Relaxed surfaces of Mg2KBF8 (P21/m)

Miller indices refer to the conventional cell with roughly a = 6.5 Å, b = 6.1 Å, c = 8.4 Å, beta = 100.0°. A slab's termination, or an adsorbate's site, needn't be the most stable one. Unless it was free, the lattice is the bulk crystal's, which may come from another functional.

A (100) slab (4 B, 32 F, 4 K and 8 Mg atoms), relaxed in r2SCAN with the first 18 atoms held:
48
Lattice="5.9364 0 0 0 8.2902 0 0 0 27.9472" pbc="T T F"
F 0.326 6.295 11.523
F 2.642 6.295 11.523
F 4.452 3.766 11.645
B 1.484 5.462 11.644
F 4.452 0.057 12.427
F 1.484 0.34 12.372
F 1.484 4.896 12.912
K 4.452 5.505 13.593
Mg 1.484 0.363 14.402
F 0.014 1.693 14.355
F 2.954 1.693 14.355
Mg 4.452 0.45 14.468
F 2.982 7.411 14.516
F 5.922 7.411 14.516
K 1.484 3.599 15.278
F 4.452 4.207 15.958
F 1.484 0.756 16.443
F 4.452 0.473 16.498
F 0.028 0.942 7.714
F 2.941 0.942 7.714
F 2.971 6.743 7.664
F 5.934 6.743 7.664
Mg 1.484 7.92 7.902
Mg 4.452 7.961 7.927
K 1.484 3.096 8.456
F 4.452 3.399 9.384
F 4.452 7.939 9.912
F 1.484 8.196 9.871
B 4.452 2.839 10.632
F 1.484 4.527 10.649
F 3.294 1.99 10.764
F 5.61 1.99 10.764
Mg 2.97 0.021 11.163
Mg 5.935 0.021 11.163
B 4.452 3.625 17.221
F 3.301 2.799 17.357
F 5.604 2.799 17.357
F 1.484 5.145 17.428
Mg 0.008 0.798 17.746
Mg 2.96 0.798 17.746
F 0.326 7.037 17.97
F 2.642 7.037 17.97
F 4.452 4.564 18.229
B 1.484 6.247 18.233
F 1.484 1.073 18.944
F 4.452 0.641 19.001
F 1.484 5.925 19.591
K 4.452 6.505 19.864

A (311) slab (12 B, 96 F, 12 K and 24 Mg atoms), relaxed in r2SCAN with the first 61 atoms held:
144
Lattice="10.1965 0 0 0.4892 16.3346 0 0 0 29.1232" pbc="T T F"
Mg 2.786 11.518 12.113
F 9.056 0.431 12.203
K 10.352 9.441 12.157
F 0.849 11.922 12.239
B 1.435 2.412 12.279
F 10.281 2.879 12.352
Mg 6.74 4.418 12.619
F 3.2 5.958 12.886
B 1.849 6.424 12.959
F 4.424 8.406 13.035
F 2.924 13.249 12.999
Mg 0.987 13.654 13.124
K 3.618 15.731 13.081
F 9.301 14.152 13.22
F 7.558 2.769 13.291
F 8.173 5.574 13.537
F 8.938 7.73 13.532
F 1.896 2.203 13.573
F 1.086 5.525 13.648
Mg 5.012 6.627 13.59
F 1.852 7.681 13.644
F 8.129 11.052 13.608
F 2.466 10.486 13.89
F 1.212 15.437 13.961
F 5.6 4.849 14.146
K 6.896 13.859 14.099
Mg 9.527 15.936 14.056
F 7.1 0.006 14.182
B 8.176 6.831 14.221
F 6.825 7.297 14.295
Mg 3.284 8.837 14.562
F 9.94 10.376 14.829
F 9.175 1.333 14.941
B 8.589 10.843 14.902
K 9.869 3.814 15.024
F 0.968 12.824 14.977
Mg 7.238 1.737 15.067
F 5.356 2.236 15.162
F 4.102 7.187 15.234
F 8.636 6.622 15.515
F 4.717 9.992 15.48
Mg 1.556 11.046 15.533
F 5.482 12.148 15.475
F 7.827 9.943 15.591
F 8.592 12.099 15.586
F 4.673 15.47 15.551
F 9.207 14.905 15.832
F 7.464 3.521 15.904
K 2.951 1.943 16.042
Mg 5.582 4.02 15.999
F 3.644 4.424 16.125
F 2.144 9.267 16.088
B 4.72 11.249 16.164
F 3.369 11.715 16.237
Mg 10.025 13.255 16.504
F 6.484 14.795 16.771
B 5.133 15.261 16.844
F 7.22 0.908 16.92
F 5.719 5.751 16.884
Mg 3.782 6.156 17.01
K 6.413 8.233 16.967
F 8.739 14.447 7.776
F 7.739 3.378 8.057
F 3.108 13.335 8.053
K 7.405 0.867 8.306
F 10.503 13.5 8.918
Mg 3.999 12.016 9.009
B 9.178 14.014 9.002
F 1.6 15.932 9.138
Mg 7.497 4.71 9.25
F 4.64 10.323 9.302
F 5.718 5.368 9.35
F 8.366 13.029 9.543
Mg 2.126 14.16 9.547
F 7.922 6.535 9.626
F 5.475 13.156 9.623
F 6.141 15.358 9.55
F 4.785 2.332 9.741
F 9.194 15.144 9.886
F 9.271 1.596 10.005
K 3.306 5.104 10.123
Mg 6.176 7.075 10.244
F 4.306 7.536 10.238
F 2.735 12.411 10.349
B 5.405 14.471 10.271
F 4.04 14.831 10.302
Mg 0.005 0.003 10.637
F 6.605 1.626 10.929
F 6.398 8.866 10.911
B 5.245 2.094 11.009
F 7.87 4.017 11.042
Mg 4.43 9.296 11.051
K 7.067 11.427 11.103
F 2.553 9.752 11.273
F 1.311 14.664 11.328
F 1.438 1.173 11.586
Mg 8.459 2.171 11.638
F 2.189 3.333 11.596
F 5.867 14.289 11.569
F 4.497 1.2 11.719
F 5.286 3.357 11.714
F 1.392 6.632 11.673
F 4.681 11.053 11.932
F 6.001 6.118 11.961
F 1.892 6.717 17.177
F 0.558 11.514 17.169
F 1.577 0.088 17.341
F 1.291 14.264 17.416
F 4.638 0.159 17.544
F 5.175 11.045 17.451
F 4.381 14.333 17.521
Mg 8.308 15.509 17.493
F 0.701 3.429 17.557
F 5.287 2.976 17.685
F 4.037 7.972 17.819
Mg 2.209 8.477 17.881
F 8.894 13.644 18.08
B 1.343 15.549 18.096
K 9.838 6.014 18.161
F 10.176 15.999 18.199
F 0.323 8.717 18.448
Mg 6.057 1.343 18.498
F 2.523 2.795 18.801
F 3.76 5.296 18.798
B 1.132 3.171 18.881
F 2.34 10.148 18.86
Mg 0.452 10.592 18.927
K 3.314 12.607 19.037
F 7.488 16.095 19.127
F 7.468 2.58 19.304
Mg 4.342 3.59 19.258
F 0.426 2.123 19.435
F 1.84 15.329 19.352
F 8.9 11.138 19.515
F 1.023 4.319 19.639
F 8.212 4.713 19.705
F 0.903 12.3 19.792
F 4.844 1.85 19.894
Mg 9.317 12.974 19.87
B 7.398 3.711 20.197
F 6.055 4.192 20.203
K 8.897 0.531 20.791
F 9.083 14.327 21.038
F 7.773 3.274 21.441

A (101) slab (6 B, 48 F, 6 K and 12 Mg atoms), relaxed in r2SCAN with the first 30 atoms held:
72
Lattice="5.9364 0 0 0 11.2293 0 0 0 29.8842" pbc="T T F"
F 1.484 0.992 12.186
F 4.452 0.795 12.396
K 1.484 5.335 12.634
F 4.452 6.227 12.829
F 0.326 9.831 12.865
F 2.642 9.831 12.865
F 0.014 3.25 13.001
F 2.954 3.25 13.001
F 1.484 7.885 13.195
B 1.484 9.227 13.451
Mg 1.484 2.199 13.819
Mg 4.452 2.309 13.821
B 4.452 6.511 14.189
F 4.452 7.853 14.444
F 2.982 1.259 14.638
F 5.922 1.259 14.638
F 3.295 5.907 14.774
F 5.61 5.907 14.774
F 1.484 9.511 14.81
K 4.452 10.402 15.005
F 1.484 3.714 15.243
F 4.452 3.516 15.453
Mg 0 4.509 16.247
Mg 2.968 4.509 16.247
F 1.484 5.501 17.04
F 4.452 5.303 17.25
K 1.484 9.844 17.488
F 0.326 3.11 17.719
F 2.642 3.11 17.719
F 4.452 10.736 17.683
K 1.484 1.009 7.683
F 4.452 1.781 7.981
F 0.338 5.354 8.041
F 2.63 5.354 8.041
F 0.049 10.014 8.042
F 2.919 10.014 8.042
F 1.484 3.417 8.454
B 1.484 4.813 8.61
Mg 4.452 9.204 8.935
Mg 1.484 9.022 8.966
B 4.452 1.968 9.339
F 3.025 7.999 9.498
F 5.88 7.999 9.498
F 4.452 3.261 9.741
F 3.291 1.297 9.887
F 5.613 1.297 9.887
K 4.452 5.817 9.913
F 1.484 5.112 10.009
F 1.484 10.389 10.416
F 4.452 10.209 10.622
Mg 0.001 0.019 11.412
Mg 2.967 0.019 11.412
F 0.024 7.766 17.9
F 2.944 7.766 17.9
F 1.484 1.153 17.984
B 1.484 2.49 18.3
Mg 1.484 6.679 18.703
Mg 4.452 6.802 18.681
B 4.452 11.022 19.037
F 4.452 1.129 19.304
F 2.995 5.741 19.496
F 5.91 5.741 19.496
F 3.293 10.416 19.631
F 5.611 10.416 19.631
F 1.484 2.721 19.652
K 4.452 3.664 19.89
F 1.484 8.109 20.205
F 4.452 7.982 20.323
Mg 2.984 9.062 21.108
Mg 5.921 9.062 21.108
F 1.484 9.727 22.05
F 4.452 9.616 22.17

A (210) slab (8 B, 64 F, 8 K and 16 Mg atoms), relaxed in r2SCAN with the first 37 atoms held:
96
Lattice="8.2902 0 0 0.8131 13.5716 0 0 0 28.7125" pbc="T T F"
Mg 8.653 10.665 12.228
F 3.394 0.444 12.305
F 6.295 5.089 12.432
F 8.347 7.111 12.518
F 4.524 3.654 12.634
Mg 8.29 5.193 12.918
F 7.411 12.03 12.855
F 1.693 11.928 12.982
F 3.766 6.732 13.203
F 8.234 3.275 13.318
F 1.996 5.297 13.405
F 4.896 9.943 13.532
Mg 8.741 13.293 13.608
F 8.63 9.681 14.004
B 2.828 6.251 14.071
F 6.295 8.257 14.186
F 6.598 1.031 14.279
K 2.786 2.711 14.338
F 0.879 0.977 14.433
Mg 8.29 7.79 14.356
K 5.505 12.869 14.375
F 1.996 7.323 14.526
B 5.462 9.329 14.641
F 7.951 5.898 14.708
Mg 7.84 2.286 15.104
F 3.394 5.637 15.181
F 6.295 10.283 15.308
F 8.347 12.305 15.394
F 4.524 8.848 15.51
F 6.598 3.652 15.73
Mg 8.29 10.387 15.794
F 0.879 3.55 15.858
F 3.766 11.926 16.079
F 8.234 8.469 16.194
F 1.996 10.49 16.281
F 4.083 1.565 16.407
Mg 7.928 4.915 16.484
F 4.767 0.101 7.867
F 6.799 11.73 7.957
F 7.538 4.424 8.309
K 5.865 2.517 8.601
B 6.157 12.696 8.665
Mg 8.343 5.561 9.456
F 7.182 13.432 9.46
F 5.246 12.174 9.578
F 8.237 1.779 9.695
F 1.434 6.833 9.784
F 7.238 6.995 10.026
Mg 8.979 13.479 10.208
F 3.769 1.597 10.351
F 1.979 0.16 10.517
F 0.871 11.653 10.502
F 4.901 4.759 10.658
Mg 8.684 8.093 10.821
F 0.336 4.51 11.087
B 2.834 1.088 11.197
F 6.304 3.076 11.305
K 3.503 11.244 11.314
K 5.302 7.731 11.436
F 7.399 9.41 11.386
Mg 8.283 2.563 11.462
F 1.701 9.286 11.538
F 1.99 2.154 11.678
B 5.45 4.141 11.753
F 7.925 0.716 11.93
F 7.756 1.35 16.867
B 2.827 11.459 16.951
F 6.269 13.42 17.068
K 4.689 4.356 17.192
F 6.565 6.201 17.185
K 2.844 7.969 17.249
Mg 8.291 13.035 17.223
F 0.867 6.125 17.406
F 1.978 12.538 17.365
B 4.609 0.911 17.525
F 7.962 11.107 17.609
Mg 7.798 7.377 18.148
F 3.352 10.864 18.074
F 5.44 1.846 18.228
F 7.608 3.893 18.186
F 3.648 0.414 18.354
Mg 7.429 1.986 18.724
F 0.965 8.597 18.752
F 6.716 8.865 18.807
F 7.529 0.103 19.042
F 3.158 3.3 19.04
F 1.191 2.114 19.078
Mg 8.131 10.038 19.233
F 7.661 6.337 19.833
B 2.157 2.829 19.852
Mg 7.947 4.542 19.952
K 2.367 12.915 20.104
F 7.153 2.91 20.422
F 1.466 3.995 20.39
F 8.94 11.109 20.45
F 2.581 2.031 20.871
